Relaxed structures: P6/mmm YGa2(10-11) on Fd-3m YRh2(100)

5 cells of YGa2(10-11) on 4 of YRh2(100), with [10-1-2] along [011]; the film is strained by +1.7% and −3.2% in the plane and +0.4% along its normal. The learned potential PET-MAD placed the film on the substrate, for up to three pairs of terminations. DFT then relaxed up to 6 Å on each side of the interface, with the rest of the substrate held and the rest of the film rigid, and the same atoms of each slab alone.

The interface (50 Ga, 56 Rh and 53 Y atoms), relaxed in r2SCAN+rVV10:
159
Lattice="-10.581 0 0 -5.2905 -10.581 0 0 0 38.4" pbc="T T F"
Y -10.579 -7.944 6.598
Y -5.288 -7.944 6.598
Y -10.579 -2.653 6.598
Y -5.288 -2.653 6.598
Rh -13.225 -9.334 7.392
Rh -7.935 -9.334 7.392
Rh -13.222 -6.551 7.386
Rh -7.931 -6.551 7.386
Rh -7.935 -4.044 7.392
Rh -2.644 -4.044 7.392
Rh -7.931 -1.261 7.386
Rh -2.641 -1.261 7.386
Y -10.585 -5.298 8.459
Y -5.295 -5.298 8.459
Y -5.295 -0.008 8.459
Y -0.004 -0.008 8.459
Rh -14.547 -7.939 9.169
Rh -11.919 -7.939 9.181
Rh -9.257 -7.939 9.169
Rh -6.629 -7.939 9.181
Rh -9.257 -2.648 9.169
Rh -6.629 -2.649 9.181
Rh -3.966 -2.648 9.169
Rh -1.339 -2.649 9.181
Y -7.937 -5.29 10.208
Y -2.646 -5.29 10.208
Y -7.937 0.001 10.208
Y -2.646 0.001 10.208
Rh -10.58 -9.252 11.091
Rh -5.289 -9.252 11.091
Rh -10.58 -6.63 11.094
Rh -5.29 -6.63 11.094
Rh -10.58 -3.962 11.091
Rh -5.29 -3.962 11.091
Rh -10.58 -1.34 11.094
Rh -5.289 -1.34 11.094
Y -13.226 -7.936 12.041
Y -7.936 -7.936 12.041
Y -7.936 -2.645 12.041
Y -2.645 -2.645 12.041
Rh -11.904 -5.29 12.977
Rh -9.258 -5.29 12.977
Rh -6.613 -5.29 12.977
Rh -3.968 -5.29 12.977
Rh -9.258 0 12.977
Rh -6.613 0 12.977
Rh -3.968 0 12.977
Rh -1.323 0 12.977
Y -10.601 -7.935 13.911
Y -5.253 -7.936 13.9
Y -10.543 -2.637 13.903
Y -5.311 -2.65 13.906
Rh -7.895 -9.246 14.758
Rh -7.926 -6.602 14.796
Rh -2.631 -3.974 14.793
Rh -2.604 -1.33 14.759
Rh -13.251 -9.255 14.886
Rh -13.227 -6.626 14.899
Rh -7.933 -3.954 14.896
Rh -7.969 -1.322 14.887
Y -15.821 -10.573 15.803
Y -10.56 -5.272 15.788
Y -5.267 -5.301 15.797
Y -5.338 -0.002 15.782
Rh -9.218 -7.982 16.577
Rh -6.572 -7.885 16.61
Rh -11.867 -2.692 16.614
Rh -3.933 -2.603 16.571
Rh -11.85 -8.031 16.762
Rh -6.562 -2.556 16.753
Rh -14.546 -7.971 16.892
Rh -9.26 -2.612 16.889
Y -7.918 -10.577 17.469
Y -13.225 -5.557 17.732
Y -7.93 -5.016 17.729
Y -7.979 -0.007 17.702
Rh -10.268 -6.538 18.418
Rh -4.968 -4.001 18.456
Rh -5.535 -9.256 18.644
Rh -10.82 -1.319 18.637
Rh -10.229 -9.159 18.725
Rh -5.571 -6.573 18.746
Rh -4.959 -1.381 18.69
Ga -7.831 -7.957 18.807
Rh -10.883 -3.999 18.762
Ga -2.557 -2.61 18.808
Ga -6.595 -0.001 20.2
Ga -11.924 -6.183 20.291
Ga -6.642 -4.418 20.296
Y -14.062 -8.314 20.393
Y -8.782 -2.273 20.404
Y -8.73 -10.578 20.759
Ga -0.395 0 20.774
Y -8.912 -6.202 20.879
Y -3.611 -4.405 20.881
Ga -5.693 -2.17 21.024
Ga -10.999 -8.431 21.07
Ga -5.939 -6.653 21.193
Ga -11.231 -3.948 21.21
Ga -9.435 -0.015 22.765
Ga -9.409 -8.465 22.942
Ga -4.122 -2.136 22.928
Ga -4.189 -6.426 22.968
Ga -9.475 -4.181 22.966
Y -6.375 -8.556 23.421
Y -11.705 -6.348 23.383
Y -6.412 -4.256 23.384
Y -1.089 -2.044 23.424
Y -6.381 -0.012 23.398
Ga -13.889 -8.526 23.766
Ga -8.611 -2.083 23.781
Ga -8.713 -6.343 23.912
Ga -3.423 -4.258 23.913
Ga -3.394 -0.013 23.875
Ga -12.376 -8.475 25.661
Ga -7.086 -6.359 25.661
Ga -12.376 -4.242 25.661
Ga -7.086 -2.126 25.661
Ga -1.795 -0.01 25.661
Y -9.354 -8.476 26.105
Y -4.063 -6.36 26.105
Y -9.354 -4.244 26.105
Y -4.063 -2.127 26.105
Y -9.354 -0.011 26.105
Ga -6.328 -8.475 26.553
Ga -11.619 -6.359 26.553
Ga -6.328 -4.243 26.553
Ga -11.619 -2.127 26.553
Ga -6.328 -0.01 26.553
Ga -4.722 -8.476 28.346
Ga -10.013 -6.359 28.346
Ga -4.722 -4.243 28.346
Ga -10.013 -2.127 28.346
Ga -4.722 -0.011 28.346
Y -12.293 -8.478 28.768
Y -7.003 -6.362 28.768
Y -12.293 -4.246 28.768
Y -7.003 -2.13 28.768
Y -1.712 -0.013 28.768
Ga -9.2 -8.475 29.274
Ga -3.91 -6.359 29.274
Ga -9.2 -4.243 29.274
Ga -3.91 -2.127 29.274
Ga -9.2 -0.01 29.274
Ga -7.591 -8.473 31.183
Ga -12.881 -6.357 31.183
Ga -7.591 -4.241 31.183
Ga -2.3 -2.125 31.183
Ga -7.591 -0.009 31.183
Y -4.533 -8.472 31.464
Y -9.824 -6.356 31.464
Y -4.533 -4.24 31.464
Y -9.824 -2.124 31.464
Y -4.533 -0.008 31.464
Ga -11.785 -8.473 31.862
Ga -6.495 -6.357 31.862
Ga -11.785 -4.241 31.862
Ga -6.495 -2.124 31.862
Ga -1.204 -0.008 31.862

The strained slab of P6/mmm YGa2(10-11) alone (50 Ga and 25 Y atoms), relaxed in r2SCAN+rVV10:
75
Lattice="-10.581 0 0 -5.2905 -10.581 0 0 0 25.6" pbc="T T F"
Ga -6.623 -8.474 7.02
Ga -11.915 -6.358 7.021
Ga -6.623 -4.242 7.02
Ga -1.333 -2.126 7.021
Ga -6.624 -0.01 7.021
Y -13.902 -8.473 7.401
Y -8.611 -6.357 7.401
Y -3.321 -4.241 7.401
Y -8.611 -2.125 7.401
Y -3.321 -0.008 7.401
Ga -10.853 -8.473 7.712
Ga -5.563 -6.356 7.713
Ga -10.853 -4.24 7.712
Ga -5.563 -2.124 7.713
Ga -0.272 -0.008 7.713
Ga -9.243 -8.474 9.59
Ga -3.951 -6.358 9.589
Ga -9.242 -4.242 9.589
Ga -3.951 -2.125 9.589
Ga -9.241 -0.009 9.589
Y -6.201 -8.47 10.116
Y -11.492 -6.354 10.117
Y -6.201 -4.237 10.116
Y -11.492 -2.121 10.116
Y -6.201 -0.005 10.117
Ga -13.824 -8.476 10.576
Ga -8.533 -6.36 10.576
Ga -3.243 -4.244 10.576
Ga -8.533 -2.128 10.576
Ga -3.243 -0.011 10.576
Ga -12.218 -8.47 12.358
Ga -6.927 -6.353 12.358
Ga -12.218 -4.237 12.358
Ga -6.927 -2.121 12.358
Ga -1.637 -0.005 12.358
Y -9.195 -8.471 12.803
Y -3.905 -6.354 12.803
Y -9.195 -4.238 12.803
Y -3.905 -2.122 12.803
Y -9.195 -0.006 12.803
Ga -6.17 -8.47 13.251
Ga -11.46 -6.354 13.251
Ga -6.17 -4.237 13.251
Ga -11.46 -2.121 13.251
Ga -6.17 -0.005 13.251
Ga -4.564 -8.47 15.044
Ga -9.854 -6.354 15.044
Ga -4.564 -4.238 15.044
Ga -9.854 -2.122 15.044
Ga -4.564 -0.005 15.044
Y -12.135 -8.473 15.466
Y -6.844 -6.357 15.466
Y -12.135 -4.24 15.466
Y -6.844 -2.124 15.466
Y -1.554 -0.008 15.466
Ga -9.042 -8.47 15.972
Ga -3.751 -6.354 15.972
Ga -9.042 -4.237 15.972
Ga -3.751 -2.121 15.972
Ga -9.042 -0.005 15.972
Ga -7.432 -8.468 17.88
Ga -12.723 -6.352 17.88
Ga -7.433 -4.236 17.88
Ga -2.142 -2.119 17.88
Ga -7.432 -0.003 17.88
Y -4.375 -8.467 18.162
Y -9.665 -6.351 18.162
Y -4.375 -4.235 18.162
Y -9.665 -2.119 18.162
Y -4.375 -0.002 18.162
Ga -11.627 -8.468 18.56
Ga -6.336 -6.351 18.56
Ga -11.627 -4.235 18.56
Ga -6.336 -2.119 18.56
Ga -1.046 -0.003 18.56

The interface (50 Ga, 56 Rh and 53 Y atoms), relaxed in r2SCAN+rVV10:
159
Lattice="-10.581 0 0 -5.2905 -10.581 0 0 0 40.32" pbc="T T F"
Rh -13.22 -9.669 7.411
Rh -7.929 -9.669 7.411
Rh -7.929 -4.378 7.411
Rh -2.639 -4.378 7.411
Y -10.581 -5.354 7.944
Y -5.29 -5.354 7.944
Y -10.581 -0.064 7.944
Y -5.29 -0.064 7.944
Rh -14.525 -7.972 8.915
Rh -11.927 -7.972 8.918
Rh -9.234 -7.972 8.915
Rh -6.636 -7.972 8.918
Rh -9.234 -2.682 8.915
Rh -6.636 -2.682 8.918
Rh -3.944 -2.682 8.915
Rh -1.346 -2.682 8.918
Y -13.225 -5.39 9.877
Y -7.934 -5.39 9.877
Y -7.934 -0.099 9.877
Y -2.644 -0.099 9.877
Rh -10.58 -9.268 10.711
Rh -5.29 -9.268 10.711
Rh -10.578 -6.609 10.731
Rh -5.287 -6.609 10.731
Rh -10.58 -3.978 10.711
Rh -5.29 -3.978 10.711
Rh -10.578 -1.319 10.731
Rh -5.287 -1.319 10.731
Y -13.227 -7.988 11.681
Y -7.936 -7.988 11.681
Y -7.936 -2.698 11.681
Y -2.646 -2.698 11.681
Rh -11.904 -5.29 12.628
Rh -9.258 -5.29 12.628
Rh -6.613 -5.29 12.628
Rh -3.968 -5.29 12.628
Rh -9.258 0 12.628
Rh -6.613 0 12.628
Rh -3.968 0 12.628
Rh -1.323 0 12.628
Y -10.581 -7.936 13.563
Y -5.29 -7.936 13.563
Y -10.581 -2.645 13.563
Y -5.29 -2.645 13.563
Rh -13.24 -9.255 14.508
Rh -7.952 -9.268 14.503
Rh -13.253 -6.622 14.491
Rh -7.908 -6.636 14.485
Rh -7.974 -3.986 14.499
Rh -2.615 -3.972 14.487
Rh -7.94 -1.342 14.508
Rh -2.665 -1.338 14.493
Y -10.598 -10.562 15.403
Y -5.314 -10.578 15.399
Y -10.586 -5.291 15.43
Y -5.278 -5.297 15.424
Rh -3.964 -2.72 16.339
Rh -6.588 -8.007 16.388
Rh -11.895 -7.91 16.363
Rh -9.257 -7.915 16.361
Rh -3.972 -7.932 16.417
Rh -9.277 -2.654 16.384
Rh -6.609 -2.723 16.353
Rh -11.891 -2.626 16.365
Y -7.907 -10.578 17.237
Y -13.294 -10.546 17.204
Y -7.896 -5.351 17.224
Y -13.224 -5.318 17.27
Rh -5.275 -1.256 18.027
Rh -10.553 -9.193 18.215
Rh -5.348 -6.626 18.24
Rh -10.532 -6.553 18.255
Rh -10.664 -3.892 18.31
Rh -10.554 -1.283 18.277
Rh -5.201 -9.209 18.398
Rh -5.233 -3.897 18.441
Y -7.949 -2.69 19.05
Y -2.578 -2.654 19.127
Y -7.946 -7.95 19.167
Y -12.971 -7.94 19.256
Ga -6.631 -0.01 19.784
Rh -9.014 -10.552 19.973
Rh -3.699 -5.61 20.018
Rh -9.021 -5.13 19.976
Ga -6.491 -5.427 20.111
Ga -11.779 -5.175 20.136
Ga -1.124 -0.017 20.151
Ga -5.19 -2.104 20.299
Rh -9.108 -0.093 20.356
Y -4.928 -8.184 21.506
Y -10.345 -2.575 21.511
Ga -7.497 -1.527 21.808
Y -9.857 -6.613 21.945
Ga -2.587 -1.496 21.92
Ga -7.774 -9.095 21.957
Ga -7.652 -4.177 22.016
Y -4.536 -4.209 22.045
Ga -12.849 -6.559 22.05
Y -10.46 -10.404 22.283
Ga -9.064 -0.033 23.259
Ga -3.886 -6.395 23.971
Ga -9.217 -4.284 23.96
Ga -3.852 -2.081 24.04
Ga -9.103 -8.524 24.075
Y -6.894 -6.329 24.457
Y -12.198 -4.31 24.521
Y -1.599 -0.043 24.508
Y -12.239 -8.375 24.552
Y -6.935 -2.247 24.574
Ga -9.957 -2.06 24.741
Ga -4.648 -8.6 24.763
Ga -9.861 -6.378 24.994
Ga -4.561 -4.255 25.009
Ga -4.55 -0.03 25.116
Ga -6.185 -8.504 26.755
Ga -11.475 -6.387 26.755
Ga -6.185 -4.271 26.755
Ga -11.475 -2.155 26.755
Ga -6.185 -0.039 26.755
Y -9.208 -8.502 27.2
Y -3.917 -6.386 27.2
Y -9.208 -4.27 27.2
Y -3.917 -2.154 27.2
Y -9.208 -0.038 27.2
Ga -12.233 -8.503 27.647
Ga -6.942 -6.387 27.647
Ga -12.233 -4.271 27.647
Ga -6.942 -2.155 27.647
Ga -1.652 -0.038 27.647
Ga -13.839 -8.503 29.441
Ga -8.548 -6.387 29.441
Ga -3.258 -4.271 29.441
Ga -8.548 -2.154 29.441
Ga -3.258 -0.038 29.441
Y -6.268 -8.5 29.863
Y -11.558 -6.384 29.863
Y -6.268 -4.268 29.863
Y -11.558 -2.152 29.863
Y -6.268 -0.035 29.863
Ga -9.361 -8.503 30.369
Ga -4.07 -6.387 30.369
Ga -9.361 -4.271 30.369
Ga -4.07 -2.155 30.369
Ga -9.361 -0.038 30.369
Ga -10.97 -8.505 32.277
Ga -5.68 -6.389 32.277
Ga -10.97 -4.273 32.277
Ga -5.68 -2.156 32.277
Ga -0.389 -0.04 32.277
Y -14.028 -8.506 32.559
Y -8.738 -6.39 32.559
Y -3.447 -4.274 32.559
Y -8.738 -2.158 32.559
Y -3.447 -0.041 32.559
Ga -6.776 -8.505 32.957
Ga -12.066 -6.389 32.957
Ga -6.776 -4.273 32.957
Ga -1.485 -2.157 32.957
Ga -6.776 -0.041 32.957

The interface (50 Ga, 56 Rh and 53 Y atoms), relaxed in r2SCAN+rVV10:
159
Lattice="-10.581 0 0 -5.2905 -10.581 0 0 0 38.4" pbc="T T F"
Rh -13.226 -9.297 6.726
Rh -7.935 -9.297 6.726
Rh -13.225 -6.586 6.725
Rh -7.935 -6.586 6.725
Rh -7.935 -4.006 6.726
Rh -2.645 -4.006 6.726
Rh -7.935 -1.296 6.725
Rh -2.644 -1.296 6.725
Y -10.586 -10.579 7.33
Y -5.295 -10.579 7.33
Y -10.586 -5.289 7.33
Y -5.295 -5.289 7.33
Rh -9.287 -7.938 8.447
Rh -3.996 -7.938 8.447
Rh -9.287 -2.647 8.447
Rh -3.996 -2.647 8.447
Rh -11.879 -7.936 8.453
Rh -6.589 -7.936 8.453
Rh -11.879 -2.646 8.453
Rh -6.589 -2.646 8.453
Y -7.936 -5.29 9.328
Y -2.646 -5.29 9.328
Y -7.936 0 9.328
Y -2.646 0 9.328
Rh -10.583 -9.287 10.284
Rh -5.292 -9.287 10.284
Rh -10.58 -6.586 10.283
Rh -5.29 -6.586 10.283
Rh -10.583 -3.997 10.284
Rh -5.292 -3.997 10.284
Rh -10.58 -1.296 10.283
Rh -5.29 -1.296 10.283
Y -13.227 -7.935 11.199
Y -7.937 -7.935 11.199
Y -7.937 -2.645 11.199
Y -2.646 -2.645 11.199
Rh -11.904 -5.29 12.172
Rh -9.258 -5.29 12.172
Rh -6.613 -5.29 12.172
Rh -3.968 -5.29 12.172
Rh -9.258 0 12.172
Rh -6.613 0 12.172
Rh -3.968 0 12.172
Rh -1.323 0 12.172
Y -10.581 -7.936 13.107
Y -5.29 -7.936 13.107
Y -10.581 -2.645 13.107
Y -5.29 -2.645 13.107
Rh -13.217 -9.25 13.998
Rh -13.224 -6.62 14.001
Rh -2.637 -3.976 14.014
Rh -7.929 -1.315 14.014
Rh -7.929 -9.257 14.066
Rh -7.933 -6.615 14.069
Rh -7.931 -3.962 14.07
Rh -2.642 -1.331 14.071
Y -5.401 -10.577 14.951
Y -10.488 -5.289 14.976
Y -5.402 -5.297 14.953
Y -5.192 -0.002 14.974
Rh -11.809 -7.934 15.891
Rh -9.224 -7.941 15.934
Rh -6.593 -7.938 15.938
Rh -4.008 -7.942 15.922
Rh -11.866 -2.727 15.902
Rh -3.978 -2.703 15.894
Rh -9.268 -2.596 15.898
Rh -6.574 -2.562 15.898
Y -13.226 -10.397 16.544
Y -13.226 -5.48 16.545
Y -7.965 -5.074 17.034
Y -2.667 -0.223 17.039
Rh -5.364 -4.07 17.722
Rh -10.635 -1.222 17.719
Rh -10.57 -9.335 17.874
Rh -5.301 -9.274 17.867
Rh -5.284 -6.595 17.855
Rh -10.553 -6.547 17.882
Rh -10.487 -3.901 17.937
Rh -5.18 -1.388 17.939
Y -13.066 -7.941 18.442
Y -7.957 -7.937 18.369
Y -2.624 -3.204 18.362
Y -7.904 -2.099 18.36
Ga -14.411 -10.213 19.734
Ga -3.831 -5.672 19.742
Ga -9.221 -3.857 20.128
Ga -3.937 -1.454 20.139
Ga -10.09 -7.948 20.211
Y -11.482 -10.349 20.542
Y -11.479 -5.537 20.534
Y -6.03 -3.776 20.521
Y -11.317 -1.527 20.51
Y -5.814 -7.936 20.591
Ga -8.307 -9.848 20.769
Ga -8.318 -6.042 20.786
Ga -13.707 -7.942 21.215
Ga -3.175 -3.639 21.183
Ga -8.469 -1.67 21.184
Ga -6.783 -10.034 22.742
Ga -11.835 -7.946 22.651
Ga -6.78 -5.86 22.745
Ga -12.019 -3.68 22.833
Ga -6.732 -1.63 22.834
Y -9.024 -3.796 23.244
Y -3.733 -1.518 23.244
Y -14.318 -10.064 23.257
Y -8.969 -7.949 23.26
Y -3.737 -5.824 23.256
Ga -5.968 -7.949 23.71
Ga -6.01 -3.752 23.724
Ga -11.298 -1.558 23.724
Ga -11.347 -10.06 23.768
Ga -11.35 -5.835 23.771
Ga -9.709 -10.06 25.53
Ga -4.418 -7.944 25.53
Ga -9.709 -5.828 25.53
Ga -4.418 -3.712 25.53
Ga -9.709 -1.595 25.53
Y -6.686 -10.061 25.974
Y -11.976 -7.945 25.974
Y -6.686 -5.829 25.974
Y -11.976 -3.713 25.974
Y -6.686 -1.597 25.974
Ga -14.242 -10.06 26.422
Ga -8.951 -7.944 26.422
Ga -3.661 -5.828 26.422
Ga -8.951 -3.712 26.422
Ga -3.661 -1.596 26.422
Ga -12.636 -10.061 28.215
Ga -7.345 -7.945 28.215
Ga -12.636 -5.829 28.215
Ga -7.345 -3.712 28.215
Ga -2.055 -1.596 28.215
Y -9.626 -10.063 28.637
Y -4.335 -7.947 28.637
Y -9.626 -5.831 28.637
Y -4.335 -3.715 28.637
Y -9.626 -1.599 28.637
Ga -6.533 -10.06 29.143
Ga -11.823 -7.944 29.143
Ga -6.533 -5.828 29.143
Ga -11.823 -3.712 29.143
Ga -6.533 -1.596 29.143
Ga -15.504 -10.059 31.052
Ga -10.214 -7.943 31.052
Ga -4.923 -5.826 31.052
Ga -10.214 -3.71 31.052
Ga -4.923 -1.594 31.052
Y -12.447 -10.058 31.333
Y -7.156 -7.941 31.333
Y -12.447 -5.825 31.333
Y -7.156 -3.709 31.333
Y -1.866 -1.593 31.333
Ga -9.118 -10.058 31.731
Ga -14.408 -7.942 31.731
Ga -9.118 -5.826 31.731
Ga -3.827 -3.71 31.731
Ga -9.118 -1.594 31.731
